Relaxed point defects in ZrW3O8 (P63mc)

Each is one defect in a periodic cell, named by the atoms that it adds and removes. Nearby atoms may have rearranged, and its site needn't be the most stable one. Unless it was free, the lattice is the bulk crystal's, which may come from another functional.

One O vacancy (O47W18Zr6, charge +2), loosely relaxed in r2SCAN:
71
Lattice="8.6069 4.9692 0 0 9.9384 0 0 0 10.3185" pbc="T T T"
Zr 2.754 1.614 0.009
Zr 5.844 6.558 0.019
Zr 8.584 11.715 0.011
O 1.401 5.809 1.339
O 4.278 10.788 1.336
O 2.873 3.278 1.372
O 4.336 5.814 1.372
O 5.739 8.242 1.368
O 0.008 8.324 1.435
O 1.402 10.739 1.432
O 7.205 10.781 1.378
O 7.212 5.774 1.451
O 2.831 8.3 1.541
O 5.763 3.339 1.558
O 8.591 8.244 1.554
W 1.59 4.249 2.535
W 4.156 4.236 2.543
W 2.849 6.447 2.533
W 4.452 9.215 2.531
W 7.013 9.184 2.542
W 5.72 11.406 2.537
W 0.017 1.535 2.668
W 1.338 9.169 2.669
W 7.288 14.128 2.668
O 0.004 4.833 3.696
O 4.182 7.524 3.684
O 4.423 12.485 3.698
O 1.289 2.54 3.765
O 5.739 4.807 3.774
O 1.565 7.534 3.774
O 7.309 7.536 3.774
O 2.859 9.787 3.774
O 7.049 12.519 3.764
O 2.878 4.971 3.963
O 5.743 9.93 3.964
Zr 5.634 3.258 5.248
Zr 3.002 8.204 5.246
Zr 8.601 8.407 5.249
O 0 1.674 6.433
O 1.456 9.098 6.435
O 7.16 14.069 6.433
O 1.436 4.137 6.555
O 4.311 4.151 6.56
O 2.86 6.629 6.567
O 4.297 9.114 6.567
O 7.167 9.097 6.562
O 5.742 11.595 6.555
O 2.896 1.673 6.759
O 5.706 6.643 6.768
O 8.605 11.562 6.761
W 7.332 5.706 7.672
W 0.005 8.467 7.665
W 1.276 10.671 7.664
W 2.876 3.497 7.776
W 1.584 5.702 7.787
W 4.142 5.71 7.787
W 5.733 8.464 7.789
W 4.461 10.685 7.786
W 7.015 10.669 7.777
O 1.516 2.402 8.871
O 5.771 5.083 8.885
O 1.309 7.422 8.886
O 7.088 7.365 8.888
O 2.833 10.061 8.883
O 7.284 12.393 8.872
O 4.149 2.402 8.956
O 4.457 7.363 8.966
O 8.601 10.113 8.957
O 0.003 9.937 9.09
O 2.868 4.963 9.216
O 5.741 9.944 9.216

One O vacancy (O47W18Zr6, charge +1, atomic moments summing to 0.8 μB), loosely relaxed in r2SCAN:
71
Lattice="8.6069 4.9692 0 0 9.9384 0 0 0 10.3185" pbc="T T T"
Zr 2.791 1.62 0.022
Zr 5.804 6.584 0.021
Zr 8.596 11.678 0.022
O 2.866 3.28 1.362
O 1.408 5.813 1.353
O 4.328 5.813 1.36
O 7.192 5.786 1.418
O 0.001 8.309 1.416
O 5.736 8.251 1.359
O 1.411 10.751 1.415
O 4.276 10.781 1.353
O 7.199 10.783 1.363
O 5.737 3.318 1.568
O 2.859 8.286 1.57
O 8.6 8.277 1.569
W 0.001 1.506 2.641
W 1.596 4.241 2.553
W 4.137 4.238 2.554
W 7.303 4.215 2.64
W 2.864 6.437 2.554
W 1.305 9.185 2.646
W 4.465 9.207 2.554
W 7.003 9.203 2.554
W 5.731 11.404 2.553
O 4.412 2.548 3.709
O 4.196 7.515 3.706
O 8.606 9.812 3.709
O 1.296 2.551 3.758
O 5.737 4.812 3.766
O 1.565 7.534 3.767
O 7.306 7.534 3.768
O 2.861 9.785 3.766
O 7.044 12.508 3.758
O 2.868 4.969 3.991
O 5.737 9.939 3.991
Zr 0.004 3.407 5.218
Zr 2.965 8.227 5.217
Zr 5.661 13.202 5.218
O 0.003 1.672 6.457
O 1.454 9.099 6.461
O 7.16 14.069 6.457
O 1.431 4.132 6.552
O 4.316 4.142 6.551
O 2.863 6.634 6.554
O 4.293 9.111 6.554
O 7.177 9.098 6.552
O 5.744 11.602 6.551
O 2.889 1.668 6.764
O 0 6.602 6.765
O 5.717 6.637 6.765
W 7.337 5.702 7.691
W 0.003 8.471 7.688
W 1.272 10.67 7.688
W 2.876 3.501 7.771
W 1.595 5.699 7.775
W 4.139 5.706 7.772
W 5.735 8.47 7.773
W 4.469 10.677 7.774
W 7.012 10.667 7.77
O 1.529 2.403 8.882
O 4.162 2.403 8.94
O -0.001 5.131 8.94
O 5.761 5.092 8.887
O 1.313 7.411 8.888
O 4.444 7.372 8.938
O 7.076 7.371 8.888
O 2.845 10.063 8.887
O 7.29 12.382 8.882
O 0.002 9.938 9.121
O 2.871 4.967 9.21
O 5.741 9.939 9.21

One Zr vacancy (O48W18Zr5, charge -4), loosely relaxed in r2SCAN:
71
Lattice="8.6069 4.9692 0 0 9.9384 0 0 0 10.3185" pbc="T T T"
Zr 2.839 1.679 0.046
Zr 0.001 6.605 0.047
Zr 5.759 6.639 0.047
O 2.894 3.328 1.334
O 1.454 5.814 1.332
O 7.169 5.778 1.334
O 5.716 8.292 1.336
O 1.437 10.744 1.333
O 7.155 10.787 1.336
O 4.32 5.812 1.364
O 4.283 10.783 1.366
O 8.604 13.234 1.366
O 8.603 8.287 1.538
O 5.738 3.312 1.61
O 2.872 8.289 1.609
W -0.001 1.537 2.625
W 1.539 4.208 2.625
W 4.135 4.247 2.585
W 7.343 4.244 2.586
W 2.869 6.433 2.585
W 1.26 9.211 2.585
W 4.481 9.219 2.585
W 7.061 9.178 2.629
W 5.736 11.393 2.585
O 1.406 2.504 3.533
O 0.001 4.932 3.545
O 7.21 7.479 3.546
O 4.425 2.556 3.758
O 5.738 4.839 3.761
O 1.551 7.526 3.761
O 4.192 7.525 3.754
O 2.871 9.803 3.756
O 7.058 12.49 3.754
O 0.001 0.019 4.026
O 2.857 4.966 4.025
O 5.753 9.934 4.035
Zr 2.876 8.282 5.192
Zr 5.746 13.251 5.192
O 4.325 4.138 6.522
O 2.878 6.647 6.521
O 1.452 9.099 6.522
O 4.286 9.11 6.523
O 5.732 11.616 6.523
O 7.161 14.067 6.521
O 0 1.661 6.589
O 1.434 4.144 6.588
O 7.174 9.113 6.591
O 0.001 6.643 6.772
O 5.727 6.62 6.772
O 2.878 11.592 6.771
W 1.248 0.745 7.727
W 2.851 3.52 7.726
W 1.602 5.684 7.728
W 7.359 5.713 7.729
W 5.757 8.486 7.728
W 7.008 10.652 7.728
W 4.14 5.704 7.769
W 0.003 8.477 7.77
W 4.465 10.677 7.772
O 1.556 2.418 8.926
O 0.001 5.115 8.929
O 5.717 5.106 8.922
O 1.308 7.409 8.923
O 4.411 7.368 8.92
O 7.049 7.384 8.929
O 2.89 10.078 8.922
O 4.196 12.34 8.922
O 7.304 12.378 8.92
O 0.002 0.018 9.189
O 2.857 4.964 9.187
O 5.749 9.936 9.187

One W vacancy (O48W17Zr6, charge -4), loosely relaxed in r2SCAN:
71
Lattice="8.6069 4.9692 0 0 9.9384 0 0 0 10.3185" pbc="T T T"
Zr 2.825 1.686 0.073
Zr 5.798 6.766 0.092
Zr 8.514 11.476 0.092
O 4.331 5.802 1.321
O 0.012 8.26 1.322
O 4.238 10.805 1.307
O 2.912 3.303 1.365
O 1.417 5.81 1.367
O 7.156 5.807 1.367
O 5.581 8.292 1.36
O 1.467 10.737 1.365
O 7.084 10.903 1.359
O 0.183 3.209 1.595
O 2.879 8.287 1.605
O 5.74 13.243 1.606
W 4.511 9.224 2.535
W 5.744 11.361 2.537
W 1.557 4.233 2.62
W 4.166 4.27 2.566
W 2.899 6.427 2.583
W 8.592 6.477 2.62
W 1.257 9.169 2.566
W 7.361 14.155 2.585
O 4.217 7.524 3.75
O 2.888 9.794 3.707
O 4.439 12.482 3.706
O 7.07 12.467 3.75
O 1.362 2.528 3.753
O 5.749 4.824 3.752
O 0.239 4.881 3.846
O 7.37 7.295 3.845
O 1.569 7.521 3.752
O 5.802 9.905 3.825
O 2.923 4.979 4.023
O 0.022 9.89 4.023
Zr 8.461 8.368 5.067
Zr 2.935 8.303 5.168
Zr 5.753 13.188 5.167
O 0.004 1.688 6.532
O 1.411 4.126 6.533
O 4.329 4.149 6.525
O 7.152 4.132 6.529
O 2.868 6.653 6.53
O 1.444 9.087 6.526
O 4.294 9.133 6.479
O 7.136 9.133 6.475
O 5.716 11.597 6.481
O 5.728 6.647 6.767
O 2.874 11.594 6.758
O 8.585 11.596 6.767
W 1.263 0.739 7.728
W 2.863 3.509 7.728
W 1.588 5.704 7.737
W 7.333 5.714 7.737
W 4.145 5.712 7.762
W 5.725 8.499 7.762
W 4.462 10.677 7.779
W 6.981 10.672 7.762
W 8.604 13.434 7.761
O 1.534 2.43 8.879
O 4.165 2.442 8.906
O 0.002 5.078 8.892
O 5.739 5.143 8.91
O 1.284 7.37 8.911
O 4.41 7.389 8.916
O 7.081 7.401 8.892
O 2.838 10.083 8.905
O 7.284 12.367 8.916
O 2.855 4.966 9.176
O 8.604 4.986 9.176
O 5.728 9.946 9.219

One W vacancy (O48W17Zr6, charge -2), loosely relaxed in r2SCAN:
71
Lattice="8.6069 4.9692 0 0 9.9384 0 0 0 10.3185" pbc="T T T"
Zr 2.751 1.728 0.073
Zr 5.807 6.68 0.068
Zr 8.596 11.512 0.066
O 4.332 5.805 1.318
O 0.01 8.256 1.319
O 2.932 3.294 1.38
O 1.423 5.799 1.362
O 7.168 5.808 1.362
O 5.585 8.278 1.376
O 1.485 10.725 1.38
O 4.235 10.808 1.4
O 7.1 10.906 1.375
O 0.199 3.201 1.592
O 2.874 8.274 1.596
O 5.748 13.254 1.596
W 4.504 9.164 2.495
W 5.792 11.398 2.496
W 1.554 4.231 2.626
W 4.173 4.271 2.565
W 2.901 6.413 2.582
W 8.591 6.482 2.625
W 1.258 9.163 2.564
W 7.374 14.162 2.583
O 5.758 4.842 3.748
O 1.558 7.504 3.749
O 4.219 7.531 3.744
O 2.892 9.763 3.696
O 4.468 12.494 3.696
O 7.064 12.461 3.744
O 1.365 2.527 3.759
O 0.236 4.875 3.843
O 7.374 7.301 3.842
O 5.696 9.965 3.813
O 2.928 4.972 4.024
O 0.03 9.89 4.024
Zr 8.489 8.352 5.067
Zr 2.876 8.266 5.152
Zr 5.757 13.257 5.152
O 0.004 1.691 6.536
O 1.409 4.125 6.537
O 4.331 4.14 6.533
O 2.873 6.65 6.532
O 1.451 9.091 6.533
O 4.269 9.121 6.53
O 7.151 9.125 6.532
O 5.713 11.623 6.53
O 7.156 14.068 6.531
O 2.862 1.662 6.752
O 5.725 6.64 6.763
O 8.59 11.601 6.763
W 1.26 0.739 7.725
W 2.861 3.511 7.725
W 1.591 5.699 7.732
W 7.338 5.715 7.731
W 5.714 8.486 7.747
W 6.986 10.689 7.747
W 4.139 5.709 7.759
W 4.438 10.691 7.766
W 8.603 13.44 7.759
O 1.522 2.436 8.881
O 4.154 2.421 8.914
O 5.739 5.136 8.914
O 1.292 7.373 8.915
O 4.424 7.393 8.912
O 7.06 7.411 8.891
O 2.851 10.102 8.913
O 8.59 10.059 8.89
O 7.287 12.352 8.911
O 2.852 4.964 9.175
O 8.604 4.989 9.175
O 5.721 9.951 9.191

One W vacancy (O48W17Zr6, charge -3, atomic moments summing to 0.9 μB), loosely relaxed in r2SCAN:
71
Lattice="8.6069 4.9692 0 0 9.9384 0 0 0 10.3185" pbc="T T T"
Zr 2.798 1.699 0.083
Zr 5.806 6.747 0.102
Zr 8.535 11.476 0.103
O 4.334 5.801 1.321
O 0.015 8.256 1.322
O 4.246 10.8 1.304
O 2.929 3.302 1.364
O 1.43 5.81 1.362
O 7.162 5.798 1.363
O 5.598 8.289 1.358
O 1.477 10.723 1.366
O 7.096 10.888 1.357
O 0.203 3.197 1.592
O 2.881 8.283 1.603
O 5.745 13.243 1.604
W 4.511 9.213 2.522
W 5.752 11.366 2.525
W 1.565 4.232 2.614
W 4.177 4.264 2.566
W 2.908 6.427 2.579
W 8.596 6.47 2.616
W 1.266 9.161 2.566
W 7.366 14.148 2.58
O 2.886 9.785 3.717
O 4.445 12.488 3.717
O 1.359 2.53 3.757
O 5.76 4.841 3.752
O 0.242 4.876 3.841
O 7.377 7.294 3.842
O 1.56 7.503 3.753
O 4.215 7.524 3.761
O 5.785 9.914 3.832
O 7.068 12.469 3.762
O 2.93 4.98 4.017
O 0.024 9.883 4.019
Zr 2.886 8.272 5.148
Zr 8.475 8.362 5.058
Zr 5.756 13.247 5.148
O 1.403 4.133 6.54
O 4.326 4.144 6.533
O 7.151 4.13 6.539
O 2.871 6.654 6.539
O 8.601 6.661 6.539
O 1.446 9.093 6.532
O 4.274 9.123 6.521
O 7.151 9.125 6.53
O 5.715 11.62 6.522
O 2.861 1.663 6.744
O 5.721 6.643 6.761
O 8.586 11.603 6.761
W 1.256 0.744 7.725
W 2.855 3.513 7.725
W 1.586 5.711 7.74
W 7.326 5.713 7.74
W 5.715 8.487 7.747
W 6.985 10.687 7.747
W 4.142 5.707 7.764
W 0.001 8.47 7.764
W 4.438 10.692 7.76
O 1.534 2.429 8.88
O 4.164 2.424 8.894
O 5.734 5.148 8.915
O 1.279 7.372 8.916
O 4.422 7.402 8.907
O 7.062 7.42 8.885
O 2.854 10.092 8.893
O 8.583 10.054 8.884
O 7.278 12.35 8.907
O 2.849 4.964 9.18
O 8.604 4.992 9.18
O 5.72 9.951 9.189

One W vacancy (O48W17Zr6, charge -1, atomic moments summing to 0.9 μB), loosely relaxed in r2SCAN:
71
Lattice="8.6069 4.9692 0 0 9.9384 0 0 0 10.3185" pbc="T T T"
Zr 5.801 6.672 0.044
Zr 8.599 11.523 0.044
Zr 2.756 1.724 0.07
O 4.335 5.796 1.324
O 0.019 8.259 1.325
O 2.923 3.283 1.439
O 1.42 5.804 1.367
O 7.163 5.808 1.367
O 5.589 8.266 1.376
O 1.489 10.737 1.434
O 4.242 10.803 1.399
O 7.111 10.907 1.375
O 0.201 3.199 1.597
O 5.755 3.322 1.587
O 2.872 8.266 1.587
W 4.516 9.161 2.488
W 5.8 11.388 2.489
W 1.505 4.249 2.641
W 4.199 4.259 2.562
W 2.902 6.413 2.572
W 8.554 6.509 2.641
W 1.279 9.148 2.562
W 7.376 14.161 2.575
O 5.757 4.833 3.741
O 1.565 7.507 3.74
O 4.214 7.515 3.73
O 2.902 9.758 3.689
O 4.478 12.489 3.688
O 7.074 12.471 3.731
O 1.337 2.543 3.761
O 5.703 9.961 3.809
O 0.224 4.889 3.855
O 7.358 7.304 3.855
O 2.928 4.924 4.004
O 0.067 9.911 4.008
Zr 8.485 8.354 5.107
Zr 2.893 8.28 5.163
Zr 5.755 13.236 5.164
O 0.008 1.696 6.535
O 1.407 4.119 6.535
O 4.331 4.134 6.531
O 7.159 4.136 6.515
O 2.869 6.643 6.515
O 1.457 9.094 6.531
O 4.269 9.127 6.535
O 7.145 9.129 6.536
O 5.707 11.621 6.536
O 2.864 1.662 6.758
O 5.723 6.646 6.756
O 8.584 11.601 6.756
W 1.263 0.741 7.726
W 2.861 3.508 7.726
W 1.586 5.704 7.723
W 4.14 5.711 7.746
W 7.331 5.717 7.722
W 6.986 10.693 7.75
W 8.603 13.44 7.746
W 5.711 8.484 7.75
W 4.434 10.694 7.777
O 1.522 2.437 8.892
O 4.151 2.425 8.93
O 5.737 5.133 8.906
O 1.294 7.377 8.907
O 4.419 7.391 8.908
O 7.06 7.411 8.889
O 2.846 10.103 8.929
O 8.59 10.061 8.89
O 7.286 12.358 8.908
O 2.851 4.971 9.164
O 8.598 4.988 9.164
O 5.723 9.95 9.194

One interstitial O atom (O49W18Zr6, charge -2), loosely relaxed in r2SCAN:
73
Lattice="8.6069 4.9692 0 0 9.9384 0 0 0 10.3185" pbc="T T T"
Zr 5.755 6.8 0.058
Zr 8.589 11.766 0.053
Zr 2.866 11.393 0.221
O 0.99 0.874 1.004
O 4.741 10.817 1.011
O 2.865 3.34 1.324
O 1.423 5.84 1.281
O 4.313 5.839 1.281
O 7.017 5.838 1.395
O 7.323 10.809 1.395
O 0.028 8.332 1.49
O 5.711 8.339 1.496
O 2.869 8.363 1.528
O 5.78 3.399 1.591
O 8.563 8.369 1.589
O 2.863 10.749 2.2
W 1.595 4.303 2.53
W 4.139 4.301 2.532
W 2.87 6.509 2.49
W 8.546 6.507 2.533
W 5.8 11.481 2.539
W 7.314 4.332 2.619
W 7.036 9.305 2.619
W 1.374 9.425 2.553
W 4.358 9.438 2.554
O 1.54 7.55 3.638
O 4.196 7.551 3.635
O 1.335 2.612 3.672
O 4.404 2.613 3.678
O 0.025 4.851 3.778
O 5.707 4.854 3.775
O 7.27 7.599 3.786
O 7.082 12.57 3.788
O 0.062 0.133 4.004
O 2.868 5.054 3.961
O 2.868 9.665 4.05
O 5.677 10.066 4.004
Zr 0.068 3.203 5.173
Zr 2.871 8.03 5.157
Zr 5.676 13.149 5.173
O 1.47 9.02 6.521
O 4.271 9.018 6.518
O 7.209 9.047 6.495
O 7.141 14.016 6.492
O 1.429 4.049 6.582
O 4.316 4.05 6.59
O 2.869 6.52 6.624
O 8.605 6.582 6.556
O 5.738 11.554 6.556
O 0.019 6.523 6.763
O 5.718 6.523 6.764
O 2.866 11.516 6.778
W 0 8.396 7.685
W 5.738 8.395 7.685
W 7.025 10.579 7.744
W 2.869 3.381 7.827
W 1.586 5.59 7.818
W 4.15 5.592 7.819
W 7.318 5.608 7.75
W 1.282 10.586 7.761
W 4.452 10.587 7.76
O 1.556 2.303 8.925
O 1.324 7.346 8.894
O 4.413 7.347 8.894
O 7.074 7.342 8.874
O 2.867 9.976 8.922
O 4.178 12.241 8.929
O 7.27 12.31 8.87
O 5.761 5.102 8.975
O 8.583 10.07 8.97
O 5.757 9.81 9.151
O 8.587 14.776 9.154
O 2.869 4.868 9.254

One interstitial O atom (O49W18Zr6, charge -1, atomic moments summing to 1 μB), loosely relaxed in r2SCAN:
73
Lattice="8.6069 4.9692 0 0 9.9384 0 0 0 10.3185" pbc="T T T"
Zr 5.737 6.802 0.041
Zr 8.599 11.779 0.052
Zr 2.872 11.405 0.181
O 0.997 0.897 1.035
O 4.743 10.836 1.03
O 2.866 3.322 1.332
O 1.422 5.834 1.289
O 4.311 5.833 1.288
O 7.003 5.844 1.402
O 7.334 10.816 1.406
O 0.03 8.346 1.528
O 2.865 8.347 1.521
O 5.711 8.334 1.505
O 5.792 3.399 1.582
O 8.556 8.366 1.58
O 2.872 10.709 2.189
W 1.597 4.293 2.529
W 4.134 4.294 2.529
W 2.868 6.499 2.493
W 8.535 6.523 2.522
W 5.805 11.485 2.53
W 7.287 4.34 2.616
W 7.041 9.303 2.612
W 1.415 9.422 2.568
W 4.352 9.41 2.562
O 1.547 7.562 3.631
O 4.196 7.555 3.632
O 1.319 2.601 3.669
O 4.415 2.607 3.674
O 0.019 4.849 3.768
O 5.713 4.857 3.766
O 7.272 7.591 3.776
O 7.074 12.567 3.771
O 0.075 0.088 3.982
O 2.867 5.042 3.961
O 5.669 10.055 3.993
O 2.871 9.669 4.054
Zr 0.065 3.222 5.186
Zr 2.876 8.025 5.177
Zr 5.677 13.148 5.186
O 8.604 6.585 6.548
O 1.472 9.021 6.515
O 4.272 9.021 6.509
O 7.209 9.054 6.496
O 7.142 14.019 6.487
O 1.425 4.051 6.583
O 4.316 4.051 6.584
O 2.864 6.516 6.621
O 5.741 11.557 6.555
O 0.018 6.525 6.772
O 5.715 6.525 6.766
O 2.867 11.519 6.782
W 7.319 5.612 7.749
W 0 8.401 7.687
W 5.738 8.401 7.684
W 2.869 3.391 7.826
W 1.588 5.589 7.824
W 4.145 5.589 7.817
W 1.276 10.585 7.755
W 4.457 10.584 7.757
W 7.023 10.583 7.752
O 1.56 2.303 8.929
O 7.069 7.345 8.874
O 1.328 7.351 8.894
O 4.405 7.351 8.885
O 2.867 9.978 8.919
O 4.177 12.242 8.931
O 7.273 12.316 8.876
O 5.757 5.108 8.975
O 8.584 10.081 8.982
O 5.752 9.811 9.156
O 8.588 14.783 9.157
O 2.87 4.869 9.26

One interstitial Zr atom (O48W18Zr7, charge +4), loosely relaxed in r2SCAN:
73
Lattice="8.6069 4.9692 0 0 9.9384 0 0 0 10.3185" pbc="T T T"
Zr 2.865 1.654 0.026
O 1.417 5.818 1.339
O 4.314 5.82 1.339
O 7.145 5.798 1.341
O 5.749 8.258 1.338
O 7.195 10.763 1.339
O 8.591 13.226 1.339
O 2.87 3.274 1.44
O 1.466 10.782 1.443
O 4.272 10.783 1.436
O 0.023 3.297 1.602
O 5.715 3.299 1.605
O 2.867 8.306 1.606
W 1.587 4.305 2.547
W 4.152 4.308 2.55
W 8.539 6.41 2.55
W 2.864 6.463 2.55
W 4.523 9.159 2.547
W 7.034 9.186 2.548
W 5.803 11.379 2.548
W 7.309 4.22 2.551
W 1.209 9.155 2.55
O 0.024 4.816 3.737
O 5.711 4.814 3.743
O 4.184 7.547 3.734
O 7.317 7.507 3.74
O 1.553 7.551 3.743
O 7.03 12.475 3.736
O 1.332 2.543 3.812
O 2.869 9.814 3.816
O 4.408 12.48 3.816
O 2.869 5.017 3.994
O 5.784 9.911 3.992
O 8.563 14.881 3.995
Zr 2.868 11.592 4.658
Zr 2.875 8.033 5.264
Zr 8.398 8.404 5.262
Zr 5.955 13.368 5.264
O 0.037 1.694 6.503
O 1.421 4.088 6.504
O 4.318 4.085 6.505
O 1.488 9.123 6.505
O 4.254 9.123 6.501
O 5.699 11.628 6.5
O 2.87 6.55 6.566
O 7.114 9.142 6.569
O 7.237 14.113 6.565
O 2.869 11.594 6.651
O 5.736 6.625 6.767
O 8.605 11.593 6.766
W 1.263 0.73 7.765
W 2.868 3.508 7.767
W 1.563 5.647 7.759
W 4.174 5.642 7.755
W 7.367 5.759 7.757
W 0.067 8.467 7.755
W 5.673 8.469 7.756
W 4.474 10.666 7.769
W 6.976 10.727 7.756
O 1.556 2.413 8.904
O 4.179 2.412 8.906
O 5.773 5.097 8.889
O 1.339 7.357 8.891
O 4.396 7.357 8.883
O 7.042 7.419 8.889
O 2.867 10.078 8.905
O 8.57 10.064 8.888
O 7.3 12.388 8.883
O 2.869 4.936 9.189
O 0.028 9.953 9.187
O 5.71 9.953 9.19
Zr 5.734 6.624 10.31
Zr 8.601 11.594 10.31

One interstitial W atom (O48W19Zr6, charge +4), loosely relaxed in r2SCAN:
73
Lattice="8.6069 4.9692 0 0 9.9384 0 0 0 10.3185" pbc="T T T"
Zr 2.838 1.643 0.018
Zr 5.875 6.581 0.021
Zr 0.03 6.772 0.024
O 1.444 5.822 1.333
O 4.36 5.83 1.322
O 5.76 8.279 1.331
O 7.228 10.799 1.32
O 2.915 3.302 1.363
O 4.317 10.813 1.358
O 1.472 0.852 1.478
O 7.215 5.811 1.508
O 0.031 8.318 1.51
O 0.076 3.251 1.605
O 5.867 3.39 1.606
O 2.854 8.377 1.607
W 1.658 4.282 2.538
W 4.187 4.273 2.541
W 2.915 6.467 2.505
W 4.535 9.235 2.538
W 7.059 9.227 2.502
W 5.792 11.428 2.537
W 0.041 1.537 2.679
W 7.302 4.221 2.712
W 1.353 9.209 2.679
O 4.437 2.562 3.688
O 0.054 4.884 3.668
O 4.259 7.542 3.664
O 1.423 2.556 3.849
O 5.748 4.832 3.766
O 1.633 7.568 3.761
O 7.364 7.57 3.764
O 2.934 9.898 3.839
O 7.062 12.498 3.758
O 2.921 5.034 3.957
O 5.823 9.952 3.954
O 8.507 14.844 4.209
W 1.446 10.764 5.052
Zr 3.052 8.016 5.246
Zr 8.462 8.576 5.245
Zr 5.63 13.176 5.236
O 0.007 1.764 6.385
O 1.536 9.052 6.402
O 7.141 14.06 6.416
O 1.397 4.142 6.523
O 4.273 4.122 6.548
O 4.291 9.084 6.518
O 2.736 11.513 6.487
O 2.844 6.565 6.601
O 7.111 9.124 6.607
O 5.708 11.576 6.555
O 5.667 6.612 6.769
O 8.554 11.544 6.775
W 1.232 0.711 7.727
W 2.805 3.48 7.737
W 7.28 5.673 7.667
W 4.414 10.628 7.743
W 8.553 13.412 7.668
W 4.126 5.65 7.805
W 1.529 5.667 7.798
W 5.67 8.433 7.798
W 6.956 10.684 7.815
O 1.496 2.372 8.869
O 4.117 2.379 8.857
O 5.772 5.065 8.886
O 1.311 7.406 8.857
O 7.068 7.372 8.855
O 2.798 10.048 8.875
O 7.273 12.407 8.889
O 4.432 7.322 8.965
O 8.556 10.118 8.973
O 8.541 4.937 9.104
O 2.827 4.883 9.205
O 5.639 9.943 9.212

One interstitial W atom (O48W19Zr6, charge +5, atomic moments summing to 0.9 μB), loosely relaxed in r2SCAN:
73
Lattice="8.6069 4.9692 0 0 9.9384 0 0 0 10.3185" pbc="T T T"
Zr 2.847 1.65 0.026
Zr 5.869 6.579 0.023
Zr 0.025 6.774 0.027
O 1.452 5.83 1.322
O 4.369 5.831 1.321
O 5.77 8.284 1.325
O 7.231 10.809 1.316
O 2.919 3.306 1.372
O 4.319 10.814 1.368
O 1.49 0.863 1.497
O 7.216 5.821 1.523
O 0.041 8.314 1.531
O 0.088 3.255 1.604
O 5.871 3.394 1.602
O 2.86 8.388 1.61
W 1.663 4.299 2.533
W 4.19 4.279 2.543
W 2.919 6.474 2.495
W 4.551 9.234 2.534
W 7.068 9.231 2.492
W 5.798 11.43 2.537
W 0.048 1.55 2.683
W 7.294 4.22 2.705
W 1.367 9.214 2.687
O 4.438 2.563 3.689
O 0.06 4.9 3.666
O 4.274 7.543 3.666
O 5.752 4.83 3.768
O 1.646 7.57 3.763
O 7.373 7.583 3.766
O 7.063 12.504 3.759
O 1.419 2.59 3.866
O 2.955 9.876 3.867
O 2.924 5.051 3.954
O 5.839 9.951 3.951
O 8.486 4.899 4.187
W 1.466 0.846 4.952
Zr 3.085 7.962 5.242
Zr 8.443 8.626 5.239
Zr 5.621 13.167 5.24
O 0.038 1.66 6.334
O 1.461 9.141 6.337
O 1.383 4.115 6.531
O 4.272 4.125 6.546
O 4.261 9.077 6.528
O 2.722 11.507 6.491
O 7.122 14.049 6.49
O 2.822 6.559 6.62
O 7.1 9.104 6.623
O 5.709 11.568 6.552
O 5.661 6.614 6.764
O 8.559 11.534 6.771
W 2.807 3.463 7.73
W 7.281 5.71 7.663
W 4.4 10.632 7.735
W 8.585 13.391 7.662
W 1.225 0.708 7.769
W 1.519 5.639 7.807
W 4.121 5.638 7.81
W 5.649 8.432 7.801
W 6.947 10.681 7.818
O 1.312 7.407 8.837
O 7.071 7.372 8.843
O 1.487 2.366 8.878
O 4.113 2.374 8.856
O 5.78 5.072 8.88
O 2.789 10.043 8.884
O 7.282 12.411 8.878
O 4.429 7.314 8.972
O 8.549 10.119 8.986
O 8.521 4.921 9.111
O 2.826 4.861 9.207
O 5.622 9.948 9.21

One interstitial W atom (O48W19Zr6, charge +3, atomic moments summing to 2.8 μB), loosely relaxed in r2SCAN:
73
Lattice="8.6069 4.9692 0 0 9.9384 0 0 0 10.3185" pbc="T T T"
Zr 2.896 1.679 0.047
Zr 5.771 6.616 0.02
Zr 0.004 6.669 0.021
O 1.436 5.796 1.343
O 4.342 5.812 1.348
O 5.736 8.29 1.34
O 7.201 10.796 1.346
O 1.459 0.845 1.387
O 2.903 3.298 1.399
O 7.172 5.805 1.375
O 0.003 8.284 1.377
O 4.305 10.806 1.391
O 0.037 3.301 1.59
O 5.787 3.344 1.603
O 2.874 8.321 1.591
W 2.887 6.451 2.528
W 7.03 9.217 2.528
W 7.328 4.237 2.613
W 1.636 4.267 2.563
W 4.183 4.26 2.581
W 8.59 6.46 2.554
W 1.281 9.182 2.556
W 4.51 9.228 2.562
W 5.774 11.432 2.576
O 4.435 2.562 3.738
O 0.034 4.872 3.7
O 4.239 7.534 3.694
O 1.602 7.558 3.737
O 7.34 7.55 3.735
O 7.074 12.506 3.747
O 1.351 2.519 3.819
O 5.76 4.839 3.757
O 2.859 9.852 3.818
O 2.894 5.021 3.991
O 5.793 9.938 3.99
O 0.022 0.015 4.067
W 1.59 10.854 5.145
Zr 3.005 8.029 5.213
Zr 8.46 8.517 5.211
Zr 5.731 13.235 5.219
O 0.044 1.653 6.404
O 1.461 9.147 6.408
O 1.394 4.112 6.532
O 4.29 4.119 6.536
O 4.263 9.09 6.529
O 5.714 11.589 6.54
O 7.174 14.078 6.481
O 2.84 6.581 6.58
O 7.125 9.109 6.581
O 2.822 11.565 6.65
O 5.706 6.613 6.767
O 8.581 11.573 6.771
W 2.835 3.492 7.75
W 7.31 5.705 7.719
W 8.6 13.418 7.717
W 1.547 5.668 7.78
W 4.14 5.656 7.777
W 5.687 8.442 7.776
W 4.438 10.644 7.754
W 1.262 10.666 7.841
W 6.973 10.69 7.78
O 1.528 2.41 8.932
O 4.159 2.402 8.874
O 5.755 5.085 8.892
O 1.319 7.381 8.878
O 4.406 7.35 8.922
O 7.053 7.391 8.877
O 2.849 10.058 8.939
O 8.57 10.079 8.931
O 7.281 12.38 8.888
O 2.849 4.919 9.196
O 8.541 4.932 9.17
O 5.686 9.942 9.196
